Relaxed structures: Pm-3m LaPd3(110) on Pm-3m FeCo(110)

1 cell of LaPd3(110) on 2 of FeCo(110), with [001] along [1-10]; the film is strained by −4.4% and −4.4% in the plane and +5.8% along its normal. The learned potential PET-MAD placed the film on the substrate, for up to three pairs of terminations. DFT then relaxed up to 6 Å on each side of the interface, with the rest of the substrate held and the rest of the film rigid, and the same atoms of each slab alone.

The interface (12 Co, 12 Fe, 4 La and 12 Pd atoms), relaxed in r2SCAN+rVV10:
40
Lattice="0 3.9993 0 -5.6559 0 0 0 0 36" pbc="T T F"
Co -4.242 0 6.57
Co -1.414 0 6.57
Fe -2.828 2 6.57
Fe 0 2 6.57
Fe -2.828 0 8.569
Fe 0 0 8.569
Co -4.242 2 8.569
Co -1.414 2 8.569
Co -4.242 0 10.569
Co -1.414 0 10.569
Fe -2.828 2 10.569
Fe 0 2 10.569
Fe -2.828 0.001 12.558
Fe 0 0.001 12.552
Co -4.242 2 12.57
Co -1.414 2 12.57
Co -4.252 0.001 14.542
Co -1.405 0.001 14.542
Fe -2.828 2.001 14.593
Fe 0 2.001 14.599
Fe -2.828 0.001 16.449
Fe 0 0.001 16.545
Co -4.242 2.002 16.576
Co -1.414 2.002 16.576
Pd -4.135 0.015 18.571
Pd -1.521 0.015 18.572
La -0.001 2.014 19.925
Pd -2.829 2.015 20.01
Pd -4.256 0.015 21.53
Pd -1.402 0.016 21.531
La -2.829 2.015 23.079
Pd -0.001 2.016 23.089
Pd -4.239 0.015 24.644
Pd -1.42 0.017 24.642
La -0.001 2.016 26.166
Pd -2.83 2.017 26.269
Pd -4.206 0.018 27.826
Pd -1.454 0.016 27.822
Pd -0.003 2.016 29.127
La -2.829 2.017 29.387

The strained slab of Pm-3m LaPd3(110) alone (4 La and 12 Pd atoms), relaxed in r2SCAN+rVV10:
16
Lattice="0 3.9993 0 -5.6559 0 0 0 0 24" pbc="T T F"
Pd -4.177 0.03 6.617
Pd -1.487 0.03 6.617
La -0.004 2.03 7.89
Pd -2.832 2.03 8.04
Pd -4.253 0.03 9.549
Pd -1.41 0.03 9.549
La -2.832 2.03 11.078
Pd -0.003 2.03 11.086
Pd -4.24 0.029 12.631
Pd -1.422 0.031 12.629
La -0.003 2.029 14.153
Pd -2.832 2.031 14.256
Pd -4.208 0.032 15.813
Pd -1.456 0.03 15.809
Pd -0.004 2.03 17.114
La -2.831 2.031 17.374

The interface (12 Co, 12 Fe, 4 La and 12 Pd atoms), relaxed in r2SCAN+rVV10:
40
Lattice="0 3.9993 0 -5.6559 0 0 0 0 38.4" pbc="T T F"
Co -4.242 0 7.348
Co -1.414 0 7.348
Fe -2.828 2 7.348
Fe 0 2 7.348
Fe -2.828 0 9.348
Fe 0 0 9.348
Co -4.242 2 9.348
Co -1.414 2 9.348
Co -4.242 0 11.347
Co -1.414 0 11.347
Fe -2.828 2 11.347
Fe 0 2 11.347
Fe -2.826 0.002 13.337
Fe -0.001 0.002 13.337
Co -4.241 2.002 13.339
Co -1.414 2.002 13.336
Co -4.241 3.999 15.309
Co -1.414 3.999 15.345
Fe -2.802 1.999 15.351
Fe -0.023 1.999 15.352
Co -4.237 2 17.189
Fe -5.593 0 17.345
Fe -2.893 0 17.351
Co -1.418 2 17.358
Pd -1.415 0.001 19.316
La -4.622 1.998 20.1
Pd -1.869 2.001 20.84
Pd -3.318 0.001 22.014
Pd -0.364 0.002 22.002
Pd -4.672 2.001 23.555
La -1.84 2.001 23.674
Pd -3.256 0.002 25.192
Pd -0.428 0.002 25.192
La -4.669 2.001 26.729
Pd -1.844 2.003 26.795
Pd -3.225 0.004 28.316
Pd -0.49 0.003 28.309
Pd -4.731 2.002 29.653
La -1.792 2.002 30.117
Pd -3.707 0 31.064

The strained slab of Pm-3m LaPd3(110) alone (4 La and 12 Pd atoms), relaxed in r2SCAN+rVV10:
16
Lattice="0 3.9993 0 -5.6559 0 0 0 0 25.6" pbc="T T F"
Pd -0.773 0.004 6.967
La -4.567 2.004 7.911
Pd -1.879 2.003 8.335
Pd -3.292 0.004 9.67
Pd -0.389 0.004 9.68
Pd -4.648 2.003 11.203
La -1.815 2.003 11.279
Pd -3.235 0.004 12.798
Pd -0.407 0.004 12.798
La -4.647 2.003 14.335
Pd -1.823 2.005 14.401
Pd -3.203 0.005 15.922
Pd -0.468 0.005 15.915
Pd -4.709 2.003 17.259
La -1.771 2.004 17.723
Pd -3.685 0.002 18.67

The interface (12 Co, 12 Fe, 4 La and 12 Pd atoms), relaxed in r2SCAN+rVV10:
40
Lattice="0 3.9993 0 -5.6559 0 0 0 0 38.4" pbc="T T F"
Co -4.242 0 7.529
Co -1.414 0 7.529
Fe -2.828 2 7.529
Fe 0 2 7.529
Fe -2.828 0 9.528
Fe 0 0 9.528
Co -4.242 2 9.528
Co -1.414 2 9.528
Co -4.242 0 11.528
Co -1.414 0 11.528
Fe -2.828 2 11.528
Fe 0 2 11.528
Fe -2.828 0 13.514
Fe 0 0 13.514
Co -4.242 2 13.516
Co -1.414 2 13.52
Co -4.242 0.001 15.529
Co -1.414 0.001 15.49
Fe -5.625 2 15.523
Fe -2.859 2 15.523
Co -1.414 2 17.349
Fe -2.769 0.001 17.529
Fe -0.059 0.001 17.53
Co -4.242 2.001 17.557
Pd -4.242 0.004 19.565
La -1.421 2.018 20.092
Pd -2.776 0.024 21.831
Pd -0.06 0.024 21.828
La -4.247 2.024 23.288
Pd -1.418 2.024 23.325
Pd -2.831 0.024 24.868
Pd -0.006 0.024 24.866
Pd -4.247 2.026 26.405
La -1.418 2.022 26.453
Pd -5.634 0.026 27.942
Pd -2.86 0.025 27.944
Pd -1.42 2.025 29.452
La -4.248 2.021 29.658
Pd -2.764 0.023 30.873
Pd -0.083 0.024 30.868

The strained slab of Pm-3m LaPd3(110) alone (4 La and 12 Pd atoms), relaxed in r2SCAN+rVV10:
16
Lattice="0 3.9993 0 -5.6559 0 0 0 0 24" pbc="T T F"
La -1.423 2.041 6.676
Pd -4.252 2.041 6.881
Pd -2.816 0.041 8.183
Pd -0.032 0.041 8.184
Pd -1.423 2.041 9.758
La -4.251 2.041 9.868
Pd -2.829 0.041 11.365
Pd -0.018 0.041 11.364
Pd -4.252 2.042 12.904
La -1.423 2.039 12.951
Pd -5.639 0.043 14.44
Pd -2.865 0.042 14.442
Pd -1.425 2.042 15.95
La -4.253 2.038 16.157
Pd -2.768 0.04 17.371
Pd -0.087 0.04 17.366
